Relaxed structures: VN on BeTe(001)

The contact is strained to fit the semiconductor's face, in one or more orientations, and the learned potential PET-MAD chose the terminations. DFT then relaxed each cell, with the semiconductor's middle held.

A periodic cell with two interfaces (Be31N57Te32V55), relaxed in r2SCAN:
175
Lattice="8.0047 0 0 0 8.0047 0 0.2194 -0.0665 38.0206" pbc="T T T"
Te 0 2.001 0
Te 4.002 2.001 0
Te 0 6.003 0
Te 4.002 6.003 0
Be 2.001 2.001 1.415
Be 6.003 2.001 1.415
Be 2.001 6.004 1.415
Be 6.003 6.004 1.415
Te 2.001 0 2.83
Te 6.004 0 2.83
Te 2.001 4.002 2.83
Te 6.004 4.002 2.83
Be 4.002 0 4.245
Be 8.005 0 4.245
Be 4.002 4.002 4.245
Be 8.005 4.002 4.245
Te 4.009 2.002 5.662
Te 7.998 2.002 5.664
Te 4.011 6.003 5.669
Te 7.998 6.003 5.67
Be 2.002 1.999 7.064
Be 6.003 1.998 7.091
Be 2.003 6.003 7.062
Be 6.005 6.003 7.111
Te 2.002 -0.004 8.47
Te 6.006 0.014 8.531
Te 2.002 4.003 8.468
Te 6.007 3.984 8.526
Be 3.982 0.028 9.928
Be 8.03 0.032 9.934
Be 3.981 3.963 9.929
Be 8.03 3.968 9.929
Te 0.224 2.003 11.317
Te 3.799 1.992 11.313
Te 0.096 6 11.289
Te 3.932 5.998 11.289
Be 6.019 6.004 12.392
N 6.013 1.981 13.926
N 8.012 -0.01 14.007
N 4.011 3.998 14.005
N 2.007 5.973 14.015
N 6.016 5.993 13.998
N 4.009 -0.018 14.089
V 4.086 2.018 14.087
V 7.935 1.959 14.101
N 8.015 3.988 14.142
N 2.009 1.984 14.205
V 0.157 6.041 14.196
V 3.859 5.963 14.159
V 5.993 0.084 14.28
V 6.01 3.874 14.294
V 2.005 7.961 14.332
V 1.995 3.974 14.354
V 8.053 -0.019 16.047
V 6.044 2.025 16.032
V 4.043 3.986 16.029
V 5.965 6.047 16.029
V 2.06 6.038 16.094
V 4.07 7.924 16.104
N 6.058 0.022 16.22
N 4.019 1.988 16.215
N 8 1.965 16.242
V 1.957 2.071 16.174
V 8.076 3.929 16.164
N 6.041 4.024 16.234
N 4.015 5.959 16.25
N 8.024 5.986 16.244
N 2.041 0.017 16.284
N 2.053 4.051 16.314
N 6.01 2.028 18.186
N 4.056 3.935 18.248
N 6.006 6.05 18.23
N 4.059 7.946 18.226
N 1.983 2.026 18.276
N 8.075 7.969 18.256
V 6.101 0.061 18.444
V 3.974 1.917 18.436
N 8.026 3.997 18.362
V 6.002 4.068 18.414
N 2.05 5.995 18.354
V 7.947 6.002 18.434
V 2.07 0.063 18.494
V 7.977 1.902 18.495
V 2.128 4.012 18.476
V 4.065 5.897 18.48
V 3.991 0.106 20.232
V 6.098 1.9 20.206
V 8.001 0.069 20.33
V 2.114 1.898 20.287
V 3.993 4.068 20.324
V 6.102 5.935 20.306
N 1.981 3.947 20.418
N 6 3.941 20.406
N 8.105 6.034 20.398
N 4.085 6.062 20.447
N 8.079 2.046 20.501
N 4.076 2.057 20.482
N 2.018 7.947 20.518
N 6.021 7.947 20.462
V 7.959 4.06 20.638
V 2.105 5.941 20.636
N 4.073 -0.022 22.398
N 6.014 2.023 22.354
V 6.161 4.011 22.421
V 2.06 4.091 22.383
V 8.048 5.934 22.441
V 3.924 5.979 22.434
N 8.044 -0.003 22.51
N 2.048 2.015 22.488
N 4.05 4.002 22.509
N 6.043 5.996 22.492
V 6.025 0.068 22.635
V 4.079 1.947 22.619
V 7.956 2.019 22.566
N 8.11 3.977 22.647
V 2.142 0.038 22.679
N 1.988 6.044 22.658
V 6.052 1.91 24.398
V 4.012 0.042 24.465
V 2.041 1.903 24.62
N 8.039 1.999 24.598
N 4.059 2.058 24.606
N 2.052 3.945 24.605
N 6.058 3.963 24.572
N 8.018 6.008 24.577
N 3.993 6.054 24.565
N 6.039 7.925 24.624
N 2.023 7.905 24.676
V 8.057 -0.023 24.808
V 4.043 4.109 24.761
V 8.102 4.09 24.838
V 1.965 5.904 24.948
V 6 5.935 24.869
V 3.947 1.932 26.48
N 6.047 1.955 26.533
V 8.115 2.025 26.511
V 4.137 6.016 26.542
N 4.064 -0.009 26.591
V 5.956 3.898 26.643
V 1.935 -0.012 26.692
V 6.2 0.011 26.668
N 2.027 2.007 26.678
V 2.115 4.053 26.695
N 8.067 0.02 26.823
N 4.047 3.959 26.795
N 8.015 4.044 26.783
N 2.081 6.018 26.902
N 6.084 5.969 26.861
Be 7.462 5.466 27.642
Be 1.615 5.983 28.552
N 8.04 5.892 29.035
Te 2.243 0.17 29.537
Te 6.152 0.448 29.491
Te 6.184 3.355 29.517
Te 2.318 3.766 29.535
Be 0.214 4.73 30.136
Be 8.15 7.093 30.073
Be 4.2 -0.007 30.939
Be 4.243 3.867 30.955
Te 0.206 5.945 32.34
Te 4.265 5.935 32.284
Te 0.218 1.936 32.436
Te 4.206 1.928 32.416
Be 2.221 1.935 33.775
Be 6.223 1.935 33.775
Be 2.221 5.937 33.775
Be 6.223 5.937 33.775
Te 2.221 3.936 35.19
Te 6.223 3.936 35.19
Te 2.221 7.938 35.19
Te 6.223 7.938 35.19
Be 0.219 3.936 36.606
Be 4.222 3.936 36.606
Be 0.219 7.938 36.606
Be 4.222 7.938 36.606

A periodic cell with two interfaces (Be25N35Te21V31), relaxed in r2SCAN:
112
Lattice="4.0024 4.0024 0 -8.0047 4.0024 0 0.8115 -2.4377 33.4761" pbc="T T T"
Te -4.002 2.001 0
Te 0 2.001 0
Te -4.002 6.004 0
Be -2.001 2.001 1.415
Be 2.001 2.001 1.415
Be -2.001 6.003 1.415
Te -6.004 4.002 2.83
Te -2.001 4.002 2.83
Te 2.001 4.002 2.83
Be 0 0 4.245
Be -4.002 4.002 4.245
Be 0 4.002 4.245
Te -4.022 6.011 5.595
Te -4.003 2.015 5.678
Te 0.017 1.981 5.707
Be -2.07 6.117 7.012
Be 2.079 1.901 7.098
Be -2 1.996 7.13
Te 2.067 3.879 8.427
Te -2.146 4.18 8.395
Te -6.025 3.94 8.644
Be -0.057 4.053 9.621
N -3.333 1.306 10.538
V -4.504 2.644 10.592
N -0.84 3.05 10.695
Be -2.972 5.088 10.685
N -4.122 6.211 10.71
Be 2.737 3.372 10.791
Be 0.213 1.908 11.094
N -3.586 3.814 11.717
N -1.686 5.732 11.753
N -0.544 0.647 11.85
V -2.207 2.271 11.894
N 1.501 2.595 11.891
V -7.23 3.179 12.14
V -0.259 4.28 12.057
V -5.027 5.295 12.132
N -3.03 1.072 13.334
V -4.41 2.65 13.254
V 2.607 3.543 13.349
V -2.5 4.504 13.256
N -5.986 4.111 13.418
V 0.487 1.503 13.529
N -1.03 3.058 13.459
N -3.95 6.029 13.513
N -1.555 5.654 14.694
V -2.256 2.135 14.777
N 1.412 2.67 14.83
V -7.112 3.262 14.833
N -3.519 3.621 14.828
N -0.614 0.665 14.874
V -0.12 4.276 14.867
V -5.154 5.245 14.936
V 2.579 3.506 16.19
N -2.977 1.144 16.309
V 0.561 1.534 16.333
V -4.558 2.439 16.281
N -1.012 3.09 16.271
N -5.966 4.066 16.264
V -2.331 4.673 16.288
N -3.986 6.12 16.326
V -0.144 4.275 17.602
N -0.59 0.611 17.738
N 1.453 2.661 17.727
N -3.493 3.654 17.712
V -6.947 3.278 17.771
V -5.017 5.018 17.774
N -1.601 5.692 17.825
V -2.03 2.177 17.862
V -4.625 2.844 19.122
N 1.826 0.185 19.226
N -3.126 1.205 19.178
V 0.265 1.708 19.195
N 3.976 2.157 19.225
N -1.062 3.263 19.186
V -1.623 -0.236 19.321
V -2.628 4.724 19.408
V -1.892 2.017 20.539
V -5.005 4.974 20.474
N 1.465 2.589 20.578
V 0.07 4.037 20.558
N -0.51 0.52 20.678
N -5.557 1.693 20.678
N -3.509 3.596 20.663
V 0.823 -1.076 20.985
V 0.534 1.548 21.753
V -4.649 2.733 21.846
N 1.951 0.187 22.116
N 3.915 2.025 22.059
N -3.169 1.307 22.171
N -0.803 2.966 22.178
Be 2.927 1.174 22.993
Be -1.919 2.035 22.97
Be -0.21 4.287 22.972
Te -5.154 1.663 24.749
Te -1.188 1.33 25.086
Te 2.788 1.734 25.2
Be -3.236 1.555 26.332
Be -3.121 5.583 26.34
Be 0.785 1.565 26.471
Te 0.837 -0.457 27.839
Te -3.174 3.566 27.771
Te 0.773 3.591 27.834
Be -1.19 -0.436 29.231
Be -5.192 3.566 29.231
Be -1.19 3.566 29.231
Te -5.192 1.565 30.646
Te -1.19 1.565 30.646
Te 2.813 1.565 30.646
Be -3.191 1.565 32.061
Be 0.812 1.565 32.061
Be -3.191 5.567 32.061
